Relaxed structures from a DFT study of an O vacancy near the interface of amorphous SiO2 on β-Ga2O3(010)

They can include metastable forms and reference structures, such as a clean host or a free molecule. Learned potentials proposed many of the starting structures, and made any amorphous part.

A reaction's end (Ga64HO175Si40, charge +1), relaxed in HSE06:
280
Lattice="12.2476 0 0 -2.7362 11.2917 0 0 0 24.9266" pbc="T T T"
O 1.214 3.097 0.14
O 8.741 5.128 0.333
O 9.937 2.731 0.447
Ga 6.723 5.102 0.499
Ga 9.779 6.722 0.453
O 7.627 10.496 0.523
Ga 0.215 4.534 0.595
Ga 4.11 0.898 0.668
O 6.111 1.347 0.817
O 5.259 4.171 0.763
O 4.597 7.029 0.766
O 8.408 8.066 0.762
O 3.998 9.604 0.809
O 1.122 6.095 0.889
O 2.221 0.66 1.022
O 0.522 8.781 0.969
Ga 5.578 10.381 0.978
Ga -2.152 11.218 0.998
Ga 2.881 6.409 1.201
O -1.509 6.806 2.033
O -0.714 4.128 2.196
Ga 0.406 7.446 2.195
Ga 2.908 9.54 2.226
O -2.238 9.793 2.183
O 0.008 1.175 2.31
Ga 4.454 3.827 2.28
O 6.924 5.898 2.255
Ga 7.088 1.536 2.394
O 3.777 2.122 2.37
O 7.844 3.218 2.38
Ga 9.758 3.397 2.383
Ga 5.66 7.214 2.371
O 6.341 8.936 2.357
O 1.789 10.947 2.356
O 8.357 0.196 2.499
Ga 1.884 1.771 2.465
O 3.164 5.136 2.489
O 2.434 7.71 2.497
Ga 8.271 9.075 2.469
Ga 7.237 4.579 3.717
O 9.248 4.817 3.73
Ga 9.881 6.562 3.68
Ga -1.082 9.935 3.691
Ga 11.242 0.881 3.78
O 10.038 2.26 3.828
Ga 0.275 4.303 3.773
O 0.871 6.054 3.845
O 8.609 7.882 3.841
O 0.03 8.497 3.77
O 3.963 9.64 3.842
O 2.276 0.397 3.893
Ga 4.298 0.674 3.876
O 6.112 1.307 3.917
O 1.525 2.967 3.852
O 5.418 3.989 3.865
O 4.729 6.936 3.902
Ga 5.783 10.214 3.921
O 7.827 10.432 3.865
Ga 2.872 6.33 3.984
O -0.045 1.076 5.346
Ga 1.779 1.71 5.344
O 7.762 3.18 5.344
Ga 9.728 3.439 5.33
O -0.687 4.045 5.327
O 7.015 5.698 5.314
O -1.457 6.722 5.277
Ga 0.367 7.352 5.328
O -2.049 9.704 5.287
O 8.344 0.066 5.444
Ga 7.13 1.441 5.424
O 3.76 1.976 5.382
Ga 4.393 3.743 5.384
O 3.157 5.108 5.428
Ga 5.781 7.048 5.404
O 2.358 7.626 5.41
O 6.356 8.834 5.374
Ga 8.364 9.09 5.361
Ga 2.987 9.389 5.364
O 1.736 10.73 5.4
O 9.981 2.184 6.809
O 1.53 2.869 6.838
Ga 7.219 4.469 6.803
O 9.225 4.714 6.788
Ga 9.786 6.486 6.798
O 8.59 7.877 6.83
Ga -1.05 9.862 6.831
O 2.284 0.347 6.908
Ga 4.256 0.604 6.909
Ga 11.205 0.835 6.856
O 6.083 1.17 6.917
O 5.373 3.893 6.941
Ga 0.318 4.24 6.867
O 0.901 5.994 6.888
Ga 2.909 6.271 6.94
O 4.773 6.862 6.926
O 0.113 8.459 6.895
O 3.976 9.555 6.926
Ga 5.825 10.117 6.883
O 7.842 10.377 6.877
Ga 1.754 1.685 8.293
O 7.732 3.041 8.312
Ga 9.765 3.33 8.266
O 7.049 5.65 8.339
Ga 8.368 9.065 8.321
O 8.344 0.023 8.426
O -0.048 0.984 8.399
O -0.666 3.965 8.389
O 3.154 5.079 8.429
O -1.5 6.624 8.374
Ga 0.356 7.204 8.41
O 2.352 7.593 8.416
O 6.365 8.78 8.412
O -2.051 9.626 8.374
Ga 7.058 1.328 8.452
O 3.743 1.963 8.46
Ga 5.791 6.979 8.463
Ga 2.973 9.346 8.465
O 1.743 10.716 8.49
Ga 4.414 3.751 8.552
O 9.218 4.604 9.576
O 1.405 2.728 9.828
Ga 7.265 4.334 9.778
O 8.574 7.788 9.793
Ga 5.85 10.068 9.813
Ga 4.2 0.676 9.945
O 10.171 2.242 9.94
O 0.894 5.877 9.902
Ga 2.862 6.269 9.927
Ga 9.703 6.354 9.853
Ga -1.077 9.695 9.929
O 7.832 10.375 9.863
O 2.276 0.16 9.987
Ga 11.249 0.789 9.962
O 6.038 1.17 9.991
Ga 0.181 4.125 10.046
O 5.456 4.065 10.046
O 4.764 6.885 9.963
O -0.098 8.191 10.006
O 3.991 9.635 9.992
O 7.844 3.165 11.23
Ga 9.664 3.564 11.194
Ga 1.79 1.606 11.257
O 3.464 5.066 11.343
O 7.146 5.709 11.337
O 2.414 7.567 11.295
Ga 8.165 8.765 11.306
O 3.628 1.849 11.388
Ga 5.242 5.777 11.358
O 9.912 9.596 11.387
Ga 6.94 1.616 11.524
O 6.364 9.245 11.547
O 8.267 0.309 11.641
O 0.055 0.826 11.634
Ga 0.623 7.188 11.583
Ga 3.091 9.216 11.584
O 9.735 5.626 11.687
O 1.626 10.357 11.823
Ga 3.501 3.493 12.15
O 1.691 3.141 12.546
Si 8.314 6.088 12.45
Si -2.232 10.764 12.505
H 9.34 1.528 12.563
Si 0.355 4.144 12.57
Si 5.585 10.258 12.6
O 0.546 5.701 12.693
O 8.327 7.65 12.723
O -0.063 8.488 12.68
O 9.852 2.334 12.787
O -0.694 11.062 12.879
O 5.899 1.578 12.969
O 4.184 9.63 12.961
Si 0.547 9.923 12.982
O 5.071 6.304 13.12
O 4.652 3.78 13.694
O 9.054 10.394 13.712
O -0.442 3.49 13.832
O 8.278 5.22 13.792
O 6.466 10.697 13.862
Si 5.705 2.523 14.212
Si 10.581 2.577 14.285
Si 4.565 5.411 14.32
O 1.052 9.949 14.512
O 7.094 3.127 14.705
Si 7.835 10.853 14.686
O 3.024 5.519 14.818
O 10.857 1.14 14.946
Si 8.231 4.211 15.039
O 9.617 3.419 15.223
O 4.97 1.801 15.418
O 5.587 5.449 15.541
O 1.3 7.472 15.608
Si 1.251 9.09 15.866
O 7.707 9.937 15.979
Si 2.339 6.307 16.083
O 7.951 4.962 16.42
O 7.099 7.407 16.434
O 2.671 9.531 16.489
O 5.192 9.205 16.553
Si 6.651 5.89 16.677
O 3.608 7.082 16.739
Si 6.751 8.926 16.818
Si 4.597 2.009 16.966
O 0.137 9.471 16.971
O 3.081 1.485 17.075
O 1.639 5.245 17.111
Si 3.82 8.636 17.167
O 4.697 3.572 17.389
O 5.58 1.185 17.947
O 6.093 5.602 18.164
O 0.798 1.866 18.324
O 10.52 2.11 18.375
O 6.949 9.104 18.384
Si 2.319 1.384 18.492
O 7.977 2.003 18.509
O 8.781 10.948 18.483
Si -0.028 9.668 18.574
Si 5.261 4.331 18.724
O -0.51 5.369 18.749
Si 1.099 5.46 18.653
O 3.705 8.627 18.782
Si 11.725 1.2 18.932
O 1.605 6.956 18.941
O -1.186 8.65 19.013
O -0.469 11.156 18.973
Si 6.515 1.737 19.154
Si 9.264 2.656 19.228
O 9.415 4.255 19.343
O 1.325 9.435 19.423
Si 7.84 9.966 19.383
O 3.101 2.327 19.531
O 6.077 3.24 19.59
Si 2.359 8.21 19.597
O 4.093 4.801 19.72
O 1.612 4.44 19.808
Si 10.572 5.255 19.87
O 9.835 6.654 20.104
Si 10.125 8.218 20.237
O 8.711 8.953 20.25
Si 2.991 3.749 20.308
O 6.437 0.719 20.391
O 6.913 10.822 20.382
O 11.656 1.166 20.563
O 9.258 2.097 20.746
O 2.657 7.824 21.116
Si 10.17 0.842 21.204
O -0.993 4.855 21.298
O -1.421 8.622 21.63
Si 5.747 0.385 21.824
O 4.237 0.941 21.823
O 3.221 3.409 21.87
O 3.215 10.108 22.138
Si 2.86 8.584 22.521
O 10.079 0.596 22.744
Si 3.436 2.012 22.765
O -0.236 2.886 22.846
Si 11.111 4.219 22.759
O 9.533 3.825 22.942
O 6.551 1.207 22.955
O 1.915 1.452 22.969
O 4.09 7.75 23.22
Si -1.876 8.723 23.161
O 1.53 8.432 23.425
O 8.83 9.31 23.353
O 10.336 7.269 23.801
Si 0.769 2.113 23.852
O -0.856 9.703 23.938
O 6.372 6.263 24.023
O -0.862 5.009 24.148
O 4.077 2.203 24.201
Si 5.299 7.427 24.205
O 6.233 8.801 24.286
Si 7.017 1.57 24.411
O 7.502 3.143 24.384
Si 9.011 3.728 24.44
O -0.147 0.885 24.507
Ga 10.205 0.956 24.474
Si 0.709 9.433 24.453
O 1.545 10.771 24.458
Si 7.81 9.101 24.558
O 8.34 0.657 24.777
